Relaxed structures from a DFT study of an O vacancy near the interface of SiO2 on 4H-SiC(1-100)

They can include metastable forms and reference structures, such as a clean host or a free molecule. Learned potentials proposed many of the starting structures, and made any amorphous part.

A periodic cell (C80H4O68Si112, charge +2), relaxed in r2SCAN:
264
Lattice="12.3112 0 0 0 10.0772 0 -0.1149 0.7693 25.09" pbc="T T T"
Si 4.538 5.279 0.137
C 4.629 7.209 0.139
Si 7.625 5.138 0.153
C 7.797 7.055 0.16
C 1.495 7.183 0.228
H 3.042 10.033 0.184
Si 10.745 5.118 0.323
Si 1.486 5.291 0.293
C 10.744 7.017 0.331
Si 6.113 2.584 1.041
C 6.08 4.535 1.006
Si 12.298 2.65 1.146
Si 3.036 2.781 1.098
C 9.157 4.542 1.127
Si 3.061 7.761 1.131
Si 6.161 7.785 1.074
Si 9.195 2.698 1.234
C 12.304 4.54 1.162
C 3.046 4.678 1.166
Si 9.216 7.785 1.218
Si 12.293 7.774 1.183
C 3.042 9.623 1.203
C 6.173 9.649 1.212
C 12.23 9.643 1.183
C 9.195 9.656 1.175
Si 1.497 0.196 2.038
Si 4.579 0.188 2.046
C 1.536 2.09 2.015
C 4.553 2.08 1.98
Si 7.673 0.181 2.118
Si 10.728 0.192 2.099
C 7.65 2.067 2.064
C 10.753 2.083 2.073
Si 6.117 5.184 2.846
C 6.161 7.094 2.847
Si 3.052 5.244 2.931
Si 9.186 5.207 2.908
Si 12.286 5.199 2.936
C 3.06 7.132 2.913
C 9.215 7.105 2.938
C 12.286 7.1 2.932
Si 1.52 2.704 3.804
Si 4.582 2.7 3.776
Si 7.656 2.697 3.822
Si 10.748 2.701 3.835
C 1.517 4.593 3.83
C 4.592 4.589 3.79
C 7.65 4.584 3.791
C 10.733 4.59 3.812
Si 1.518 7.746 3.823
Si 4.605 7.74 3.787
Si 7.663 7.728 3.823
Si 10.756 7.736 3.844
C 1.502 9.633 3.817
C 4.598 9.627 3.817
C 7.68 9.611 3.863
C 10.741 9.62 3.853
Si 3.046 0.179 4.704
Si 6.125 0.18 4.716
Si 9.211 0.178 4.746
Si 12.285 0.183 4.726
C -0.021 2.079 4.707
C 3.053 2.074 4.687
C 6.117 2.072 4.684
C 9.205 2.074 4.715
Si 1.51 5.222 5.607
Si 4.596 5.218 5.573
Si 7.663 5.217 5.581
Si 10.741 5.221 5.593
C 1.515 7.116 5.602
C 4.605 7.113 5.569
C 7.675 7.108 5.59
C 10.751 7.111 5.608
Si -0.028 2.703 6.482
Si 3.049 2.7 6.463
Si 6.129 2.698 6.457
Si 9.214 2.701 6.49
C 3.058 4.59 6.487
C 6.125 4.584 6.462
C 9.208 4.589 6.48
C 12.274 4.592 6.494
Si -0.026 7.739 6.506
Si 3.061 7.736 6.483
Si 6.136 7.739 6.477
Si 9.212 7.739 6.497
C -0.025 9.626 6.498
C 3.051 9.625 6.48
C 6.137 9.626 6.485
C 9.22 9.626 6.51
C 4.592 2.073 7.328
C 1.504 2.074 7.356
C 7.668 2.075 7.354
C 10.756 2.082 7.396
Si 1.51 10.257 7.381
Si 4.59 10.255 7.361
Si 7.676 10.259 7.379
Si 10.756 10.261 7.404
Si 6.127 5.221 8.233
C 6.151 7.112 8.244
Si 3.059 5.219 8.277
Si 9.213 5.225 8.262
Si 12.269 5.223 8.28
C -0.032 7.113 8.288
C 3.067 7.112 8.268
C 9.216 7.116 8.27
Si 1.495 2.694 9.127
Si 4.596 2.702 9.083
Si 7.668 2.704 9.123
C 1.495 4.583 9.15
C 7.661 4.591 9.102
Si 4.625 7.728 9.147
C 4.603 9.612 9.126
Si 10.762 2.709 9.183
C 4.613 4.59 9.168
C 10.732 4.598 9.213
Si 1.518 7.738 9.159
Si 7.68 7.745 9.157
Si 10.736 7.742 9.19
C 1.508 9.624 9.158
C 7.687 9.631 9.15
C 10.764 9.631 9.181
C 3.057 2.042 9.922
C 6.116 2.067 9.964
C 9.203 2.074 10.025
Si 3.064 10.223 10.019
Si 6.134 10.26 10.004
C -0.008 2.09 10.112
Si -0.016 10.263 10.095
Si 9.225 10.265 10.056
Si 7.65 5.238 10.847
Si 1.49 5.233 10.92
C 1.524 7.121 10.934
C 4.67 7.114 10.933
C 7.686 7.131 10.939
Si 4.648 5.22 10.986
Si 10.73 5.252 11.018
C 10.716 7.14 10.996
Si 3.042 2.702 11.62
Si 6.064 2.679 11.712
Si 9.23 2.678 11.788
C 3.038 4.587 11.751
C 9.117 4.555 11.792
Si 3.111 7.695 11.786
Si -0.025 7.755 11.82
Si 6.18 7.798 11.842
C 3.082 9.567 11.799
C 6.146 9.677 11.772
C 9.23 9.687 11.844
Si -0.008 2.751 11.926
C 6.214 4.547 11.864
C -0.04 4.64 11.931
Si 9.181 7.808 11.886
C -0.013 9.618 11.887
C 4.522 2.088 12.6
C 1.623 2.037 12.669
C 7.606 2.112 12.653
C 10.739 2.074 12.726
Si 1.57 10.206 12.708
Si 4.596 10.274 12.669
Si 7.662 10.314 12.692
Si 10.771 10.277 12.809
O 8.711 4.929 13.155
O 3.285 6.926 13.238
O 12.244 7.096 13.317
Si 7.153 4.461 13.534
Si 2.993 5.336 13.466
O 6.389 7.481 13.464
O 8.976 7.544 13.512
Si 0.081 5.499 13.627
H 10.673 2.473 13.749
O 7.348 2.833 13.875
O 2.128 2.508 13.958
Si 3.773 2.774 14.145
H 4.631 9.817 14.073
O 1.564 5.234 14.198
O 1.732 9.689 14.227
O 7.619 9.704 14.2
O 4.012 4.401 14.326
Si 7.66 8.073 14.352
O 10.829 9.814 14.372
O 11.367 5.071 14.788
O 6.643 5.111 14.876
O 4.222 2.077 15.499
Si 1.763 8.987 15.686
O 2.794 7.728 15.769
O 7.649 7.795 15.939
Si 11.19 9.405 15.91
O 0.236 8.513 15.974
Si 11.327 4.687 16.364
Si 6.111 5.164 16.407
O 11 3.103 16.461
O 5.082 6.415 16.466
O 9.951 8.667 16.601
O 2.283 10.105 16.749
O 11.51 0.62 16.803
Si 4.2 2.841 16.935
Si 3.994 7.528 16.858
O 5.489 3.787 16.979
O 2.952 3.859 17.076
O 0.451 4.938 17.107
O 10.129 5.485 17.076
O 4.624 9.031 17.112
Si 8.503 8.353 17.245
O 7.433 5.27 17.276
Si 11.687 2.041 17.473
O 0.926 2.433 17.71
Si 3.583 10.156 17.732
Si 1.527 3.936 17.818
O 4.17 1.577 17.949
O 7.773 9.653 17.939
Si 8.812 5.551 18.014
O 3.279 7.101 18.254
O 8.672 7.156 18.359
O 11.02 2.151 18.935
O 8.927 4.386 19.152
O 3.165 9.605 19.2
O 1.795 4.359 19.354
Si 8.02 10.233 19.466
Si 3.324 8.033 19.582
O 9.592 9.809 19.6
O 7.895 1.812 19.749
O 4.789 7.818 20.223
Si 8.566 3.263 20.294
O 11.68 8.168 20.359
O 7.02 9.354 20.45
Si 11.272 2.178 20.534
O 2.073 7.622 20.492
Si 10.671 9.399 20.723
Si 1.197 4.351 20.851
O 0.195 3.095 21.014
O 11.53 0.659 21.053
O 9.893 2.802 21.11
O 0.378 5.745 21.069
Si 0.599 7.35 21.074
Si 6.106 8.144 21.084
O 6.911 6.739 21.287
O 7.76 4.202 21.396
O 2.439 4.151 21.915
O 9.667 9.008 21.935
Si 7.783 5.657 22.126
O 9.231 6.433 22.338
O 0.608 7.902 22.591
O 5.55 8.526 22.557
Si 9.364 7.9 23.019
O 2.95 9.016 23.128
Si 2.745 4.509 23.455
Si 1.415 8.812 23.631
Si 4.489 9.043 23.632
O 4.097 5.425 23.722
O 7.318 5.444 23.686
O 0.754 10.313 23.68
O 10.466 0.876 23.89
O 7.574 1.02 23.919
O 1.458 5.412 23.893
O 8.019 8.284 23.923
O 4.907 10.633 23.854
H 10.686 5.478 24.001
O 10.608 8.15 24.058
Si 11.965 1.046 24.547
O 2.891 3.264 24.541
Si 9.048 1.24 24.598
Si 6.121 1.283 24.674
O -0.103 2.662 24.756
O 9.097 2.86 24.814

A periodic cell (C80H4O68Si112, charge +2), relaxed in HSE06:
264
Lattice="12.3112 0 0 0 10.0772 0 -0.1149 0.7693 25.09" pbc="T T T"
H 3.076 9.99 0.132
Si 4.533 5.235 0.196
Si 7.655 5.174 0.151
C 4.649 7.125 0.187
Si 10.789 5.186 0.322
Si 1.514 5.294 0.324
C 7.755 7.096 0.289
C 1.537 7.182 0.252
C 10.749 7.078 0.387
Si 3.054 2.777 1.105
C 6.12 4.609 1.081
C 9.181 4.586 1.114
Si 3.092 7.746 1.144
C 6.304 9.552 1.084
C 9.268 9.682 1.142
Si 0.044 2.674 1.167
Si 9.267 2.748 1.235
C 0.013 4.559 1.17
C 3.064 4.655 1.202
Si 6.156 7.663 1.193
Si 0.012 7.781 1.174
C 3.111 9.62 1.165
C -0.005 9.659 1.188
Si 9.264 7.773 1.261
Si 6.167 2.839 1.462
Si 4.682 0.159 1.942
C 4.619 2.069 1.942
Si 1.566 0.195 2.045
C 1.586 2.089 2.036
C 7.699 2.073 2.043
Si 7.741 0.163 2.07
Si 10.797 0.204 2.097
C 10.798 2.1 2.073
Si 9.217 5.231 2.927
C -0.002 7.112 2.929
C 3.087 7.132 2.925
C 6.163 7.099 2.945
Si 0 5.214 2.95
Si 3.069 5.245 2.964
Si 6.142 5.228 2.963
C 9.226 7.123 2.981
Si 1.55 2.712 3.82
Si 4.607 2.702 3.833
Si 10.792 2.715 3.843
C 1.537 4.599 3.841
C 4.611 4.585 3.815
C 7.687 4.59 3.811
C 10.758 4.601 3.812
Si 1.539 7.746 3.829
Si 4.612 7.752 3.825
C 1.547 9.634 3.81
C 4.656 9.642 3.753
C 7.714 9.631 3.828
C 10.78 9.629 3.841
Si 7.708 2.709 3.873
Si 7.7 7.744 3.86
Si 10.787 7.741 3.853
Si 0.014 0.188 4.724
Si 3.093 0.178 4.684
Si 6.166 0.181 4.702
Si 9.251 0.182 4.736
C 0.012 2.085 4.705
C 3.083 2.073 4.686
C 6.155 2.077 4.681
C 9.248 2.079 4.71
Si 1.528 5.229 5.625
Si 4.608 5.226 5.608
Si 7.693 5.229 5.614
Si 10.765 5.231 5.605
C 1.535 7.122 5.602
C 4.616 7.122 5.586
C 7.695 7.119 5.607
C 10.774 7.12 5.61
Si -0.005 2.71 6.488
Si 3.072 2.705 6.478
Si 6.155 2.705 6.472
Si 9.242 2.709 6.504
C -0.019 4.598 6.494
C 3.073 4.594 6.492
C 6.147 4.592 6.462
C 9.235 4.596 6.482
Si -0.004 7.744 6.511
Si 3.076 7.742 6.494
Si 6.156 7.746 6.489
Si 9.239 7.746 6.506
C 0 9.632 6.486
C 3.083 9.631 6.458
C 6.161 9.633 6.464
C 9.243 9.634 6.493
C 1.527 2.079 7.345
C 4.617 2.077 7.316
C 7.693 2.081 7.344
C 10.78 2.089 7.387
Si 1.537 10.263 7.37
Si 4.617 10.259 7.351
Si 7.7 10.264 7.37
Si 10.781 10.268 7.397
Si 6.142 5.226 8.244
C 6.163 7.117 8.243
Si -0.031 5.228 8.288
Si 3.071 5.223 8.29
Si 9.232 5.231 8.273
C -0.018 7.12 8.283
C 3.078 7.117 8.267
C 9.233 7.122 8.266
Si 1.509 2.698 9.126
Si 4.615 2.705 9.08
Si 7.686 2.709 9.125
C 1.507 4.587 9.143
C 7.677 4.596 9.091
Si 4.639 7.732 9.145
C 1.524 9.63 9.141
C 4.618 9.616 9.108
C 7.702 9.635 9.132
Si 10.774 2.715 9.188
C 4.626 4.594 9.16
C 10.747 4.606 9.208
Si 1.531 7.744 9.156
Si 7.695 7.75 9.154
Si 10.751 7.75 9.189
C 10.777 9.639 9.165
C 3.074 2.046 9.898
C 6.13 2.07 9.947
C 9.217 2.082 10.012
Si 3.081 10.227 10.003
Si 6.149 10.265 9.987
Si 9.237 10.276 10.043
C 0.006 2.097 10.094
Si -0.004 10.271 10.079
Si 7.661 5.236 10.845
Si 1.494 5.235 10.918
C 1.531 7.125 10.924
C 4.68 7.113 10.92
C 7.695 7.135 10.927
Si 4.662 5.22 10.98
Si 10.729 5.258 11.023
C 10.723 7.151 10.986
Si 3.051 2.699 11.601
Si 6.082 2.676 11.707
C 3.046 4.586 11.731
C 6.153 9.679 11.747
Si 9.223 2.687 11.792
C 6.219 4.549 11.845
C 9.129 4.566 11.783
Si 3.124 7.694 11.768
Si -0.018 7.762 11.805
Si 6.189 7.806 11.822
C 3.089 9.567 11.778
C 9.234 9.698 11.826
Si 0.002 2.753 11.916
C -0.035 4.649 11.921
Si 9.186 7.822 11.87
C -0.008 9.626 11.868
C 1.627 2.05 12.633
C 4.527 2.091 12.579
C 7.617 2.123 12.627
Si 4.605 10.279 12.639
C 10.751 2.088 12.702
Si 1.58 10.223 12.671
Si 7.661 10.334 12.663
Si 10.773 10.294 12.785
O 8.698 4.945 13.133
O 3.295 6.917 13.213
O 12.244 7.101 13.3
Si 2.993 5.33 13.441
O 6.393 7.5 13.444
Si 7.158 4.447 13.517
O 8.977 7.567 13.495
Si 0.085 5.508 13.616
H 10.687 2.478 13.726
O 2.127 2.525 13.912
O 7.322 2.835 13.863
H 4.644 9.822 14.042
Si 3.765 2.774 14.114
O 1.568 5.246 14.18
O 1.719 9.712 14.195
O 7.616 9.722 14.172
O 4.003 4.397 14.313
Si 7.66 8.097 14.321
O 10.813 9.834 14.357
O 6.618 5.115 14.85
O 11.386 5.098 14.805
O 4.173 2.076 15.484
Si 1.74 8.997 15.639
O 2.774 7.742 15.709
O 7.645 7.815 15.913
O 0.216 8.523 15.941
Si 11.171 9.416 15.886
O 11.028 3.086 16.434
Si 11.326 4.675 16.364
Si 6.075 5.151 16.37
O 5.032 6.391 16.477
O 9.931 8.701 16.611
O 2.262 10.099 16.717
O 11.516 0.612 16.8
Si 3.935 7.51 16.823
Si 4.18 2.826 16.918
O 5.469 3.771 16.951
O 2.943 3.846 17.122
O 0.434 4.927 17.139
O 10.104 5.408 17.107
O 4.582 8.996 17.122
Si 8.485 8.341 17.23
O 7.391 5.268 17.25
Si 11.69 2.031 17.461
O 0.917 2.429 17.75
Si 3.551 10.143 17.704
Si 1.515 3.932 17.844
O 4.161 1.552 17.925
Si 8.763 5.514 18.002
O 7.718 9.603 17.975
O 3.131 7.101 18.184
O 8.66 7.126 18.328
O 11.001 2.136 18.918
O 8.809 4.353 19.166
O 3.098 9.603 19.17
O 1.767 4.367 19.384
Si 3.201 8.022 19.509
Si 7.933 10.17 19.504
O 9.504 9.756 19.649
O 7.823 1.753 19.827
O 4.686 7.751 20.097
Si 8.518 3.227 20.317
Si 11.253 2.169 20.51
O 1.952 7.66 20.451
O 11.529 8.125 20.521
O 6.923 9.244 20.482
Si 10.574 9.417 20.791
Si 1.173 4.342 20.876
O 11.49 0.648 21.04
O 0.168 3.084 21.02
Si 6.011 7.95 20.961
O 9.873 2.781 21.086
O 0.355 5.733 21.13
O 6.852 6.555 21.079
Si 0.527 7.344 21.127
O 7.802 4.168 21.497
O 2.419 4.138 21.946
O 9.511 9.194 22.024
Si 7.667 5.647 22.147
O 8.94 6.659 22.527
O 5.436 7.994 22.488
O 0.602 7.895 22.646
Si 9.158 8.129 23.122
O 2.987 8.925 23.132
Si 2.754 4.493 23.478
Si 4.513 8.71 23.571
O 5.291 10.177 23.603
O 7.842 1.086 23.745
O 7.176 5.446 23.716
Si 1.452 8.785 23.659
O 0.878 10.32 23.703
O 4.12 5.385 23.776
O 10.634 0.961 23.88
O 1.494 5.419 23.925
H 10.72 5.581 23.988
O 10.393 8.282 24.131
O 7.683 8.649 24.078
Si 6.685 10.255 24.369
Si 12.112 1.081 24.57
Si 9.239 1.316 24.589
O 2.909 3.246 24.557
O 0.014 2.694 24.779
O 9.178 2.919 24.815

A periodic cell (C80H4O68Si112, charge +2), relaxed in HSE06:
264
Lattice="12.3112 0 0 0 10.0772 0 -0.1149 0.7693 25.09" pbc="T T T"
Si 7.661 5.17 0.175
Si 4.516 5.258 0.184
C 7.775 7.078 0.216
C 1.503 7.18 0.244
C 4.615 7.16 0.163
H 3.042 10.017 0.153
Si 10.776 5.162 0.349
Si 1.491 5.292 0.323
C 10.75 7.053 0.374
Si 3.026 2.792 1.107
C 6.099 4.617 1.074
C 9.172 4.562 1.135
Si 6.167 7.687 1.093
Si 3.058 7.755 1.138
Si 0.013 2.66 1.163
Si 9.237 2.732 1.236
C 0.005 4.543 1.183
C 3.048 4.67 1.198
Si 9.237 7.758 1.221
Si 12.296 7.766 1.189
C 3.067 9.63 1.181
C 6.21 9.635 1.152
C 12.261 9.646 1.192
C 9.214 9.67 1.164
Si 6.134 2.858 1.487
Si 1.52 0.196 2.048
Si 4.601 0.187 2.009
C 1.558 2.089 2.032
C 4.581 2.087 1.961
Si 7.711 0.185 2.101
Si 10.758 0.194 2.103
C 7.667 2.085 2.06
C 10.768 2.089 2.072
Si 9.205 5.228 2.93
Si 6.128 5.252 2.947
C -0.013 7.108 2.942
C 3.068 7.141 2.919
C 6.159 7.131 2.883
Si -0.013 5.21 2.957
Si 3.052 5.255 2.962
C 9.219 7.121 2.961
Si 1.527 2.715 3.82
Si 4.584 2.722 3.846
Si 10.769 2.714 3.842
C 1.526 4.602 3.844
C 4.599 4.604 3.812
C 7.665 4.604 3.811
C 10.743 4.599 3.818
Si 1.523 7.75 3.834
Si 7.69 7.746 3.838
Si 4.601 7.76 3.805
C 1.52 9.639 3.816
C 4.62 9.65 3.783
C 7.686 9.634 3.839
C 10.753 9.628 3.848
Si 7.684 2.724 3.884
Si 10.768 7.738 3.85
Si -0.012 0.19 4.729
Si 3.061 0.184 4.701
Si 6.141 0.19 4.716
Si 9.229 0.185 4.743
C -0.01 2.087 4.705
C 3.059 2.081 4.69
C 6.132 2.086 4.688
C 9.226 2.083 4.713
Si 1.515 5.232 5.627
Si 4.596 5.236 5.608
Si 7.676 5.237 5.613
Si 10.751 5.233 5.608
C 1.523 7.125 5.605
C 4.608 7.13 5.573
C 7.679 7.126 5.594
C 10.758 7.122 5.609
Si -0.022 2.713 6.489
Si 3.054 2.712 6.483
Si 6.137 2.712 6.479
Si 9.225 2.713 6.507
C 3.062 4.6 6.494
C 6.132 4.598 6.464
C 9.218 4.6 6.482
C 12.279 4.601 6.495
Si -0.019 7.747 6.512
Si 3.065 7.746 6.493
Si 9.223 7.749 6.502
Si 6.143 7.751 6.485
C -0.018 9.635 6.491
C 3.062 9.636 6.468
C 6.143 9.639 6.472
C 9.225 9.637 6.498
C 1.509 2.083 7.348
C 4.6 2.082 7.32
C 7.677 2.085 7.347
C 10.764 2.092 7.389
Si 1.518 10.266 7.378
Si 4.599 10.264 7.359
Si 7.684 10.268 7.376
Si 10.765 10.271 7.401
Si 6.13 5.23 8.245
C 6.152 7.121 8.239
Si 3.06 5.227 8.292
Si 9.22 5.234 8.274
Si 12.269 5.23 8.289
C -0.03 7.122 8.284
C 3.069 7.121 8.265
C 9.22 7.125 8.264
Si 1.496 2.701 9.129
Si 4.601 2.709 9.084
Si 7.673 2.712 9.128
C 1.496 4.59 9.144
C 7.665 4.599 9.091
Si 4.629 7.735 9.146
C 1.511 9.633 9.147
C 4.605 9.619 9.112
C 7.69 9.637 9.135
Si 10.762 2.717 9.191
C 4.615 4.597 9.161
C 10.736 4.608 9.208
Si 1.52 7.746 9.157
Si 7.684 7.753 9.154
Si 10.739 7.752 9.189
C 10.766 9.641 9.169
C 3.061 2.048 9.901
C 6.118 2.073 9.948
C 9.205 2.083 10.012
Si 3.069 10.229 10.008
Si 6.137 10.268 9.991
Si 9.226 10.278 10.046
C -0.006 2.099 10.099
Si -0.014 10.273 10.086
Si 7.653 5.237 10.845
Si 1.486 5.236 10.92
C 1.523 7.127 10.925
C 4.672 7.115 10.92
C 7.687 7.136 10.926
Si 4.654 5.222 10.982
Si 10.722 5.259 11.023
C 10.716 7.153 10.986
Si 3.042 2.7 11.605
Si 6.073 2.677 11.708
C 3.039 4.588 11.732
C 6.145 9.68 11.748
Si 9.216 2.688 11.791
C 6.212 4.55 11.845
C 9.123 4.566 11.779
Si 3.116 7.696 11.77
Si -0.025 7.763 11.807
Si 6.181 7.808 11.824
C 3.081 9.569 11.782
C 9.227 9.699 11.828
Si -0.006 2.753 11.923
C -0.042 4.65 11.923
Si 9.178 7.824 11.869
C -0.013 9.627 11.875
C 1.62 2.051 12.642
C 4.52 2.092 12.577
C 7.609 2.122 12.625
Si 4.598 10.281 12.642
C 10.742 2.088 12.705
Si 1.576 10.222 12.684
Si 7.654 10.334 12.664
Si 10.767 10.294 12.789
O 8.695 4.944 13.129
O 3.289 6.92 13.214
O 12.237 7.101 13.301
Si 2.99 5.332 13.443
O 6.387 7.502 13.445
Si 7.156 4.447 13.514
O 8.971 7.567 13.493
Si 0.081 5.508 13.617
H 10.675 2.479 13.729
O 2.125 2.528 13.919
O 7.317 2.834 13.861
H 4.639 9.825 14.044
Si 3.764 2.776 14.116
O 1.564 5.248 14.18
O 1.733 9.711 14.209
O 7.61 9.723 14.173
O 4.002 4.399 14.311
Si 7.656 8.097 14.323
O 10.819 9.83 14.357
O 6.626 5.117 14.845
O 11.387 5.094 14.807
O 4.191 2.074 15.477
O 2.788 7.734 15.728
Si 1.758 8.993 15.654
O 7.649 7.816 15.913
O 0.232 8.524 15.946
Si 11.181 9.409 15.886
O 11.028 3.089 16.442
Si 11.341 4.675 16.369
Si 6.1 5.147 16.371
O 5.063 6.391 16.468
O 9.947 8.678 16.601
O 2.283 10.085 16.742
O 11.508 0.609 16.799
Si 3.972 7.509 16.823
Si 4.203 2.821 16.913
O 5.49 3.768 16.95
O 2.961 3.836 17.105
O 0.456 4.918 17.134
O 10.133 5.427 17.116
O 4.617 8.999 17.101
O 7.425 5.253 17.239
Si 8.498 8.341 17.225
Si 11.697 2.028 17.46
O 0.931 2.414 17.722
Si 3.588 10.135 17.709
Si 1.534 3.913 17.83
O 4.189 1.549 17.921
Si 8.787 5.521 18.003
O 7.754 9.617 17.963
O 3.213 7.093 18.203
O 8.662 7.13 18.328
O 11.026 2.139 18.923
O 8.842 4.365 19.168
O 3.18 9.588 19.186
O 1.799 4.326 19.373
Si 3.293 8.008 19.531
Si 7.983 10.188 19.488
O 9.552 9.778 19.635
O 7.858 1.767 19.801
O 4.769 7.737 20.14
Si 8.542 3.232 20.309
O 11.643 8.145 20.393
Si 11.27 2.159 20.517
O 2.046 7.63 20.469
O 6.976 9.287 20.473
Si 10.64 9.383 20.747
Si 1.192 4.328 20.858
O 0.185 3.077 21.025
Si 6.084 8.013 21.01
O 11.513 10.718 21.046
O 9.89 2.78 21.09
O 0.387 5.728 21.075
Si 0.583 7.336 21.069
O 6.925 6.633 21.205
O 7.787 4.154 21.474
O 2.429 4.137 21.943
O 9.633 9.023 21.97
Si 7.771 5.629 22.159
O 9.168 6.464 22.438
O 5.479 8.214 22.513
O 0.596 7.873 22.594
Si 9.32 7.947 23.084
O 2.925 8.922 23.112
Si 2.746 4.5 23.474
Si 1.389 8.77 23.64
Si 4.445 8.779 23.57
O 7.264 5.449 23.726
O 0.8 10.299 23.693
O 5.039 10.359 23.672
O 7.695 1.032 23.818
O 4.109 5.399 23.768
O 10.541 0.915 23.894
O 1.478 5.412 23.925
O 7.936 8.357 23.95
H 10.709 5.519 24.028
O 10.587 8.165 24.075
Si 6.341 10.662 24.49
Si 12.035 1.053 24.567
Si 9.152 1.263 24.618
O 2.906 3.255 24.56
O -0.05 2.668 24.776
O 9.088 2.871 24.823
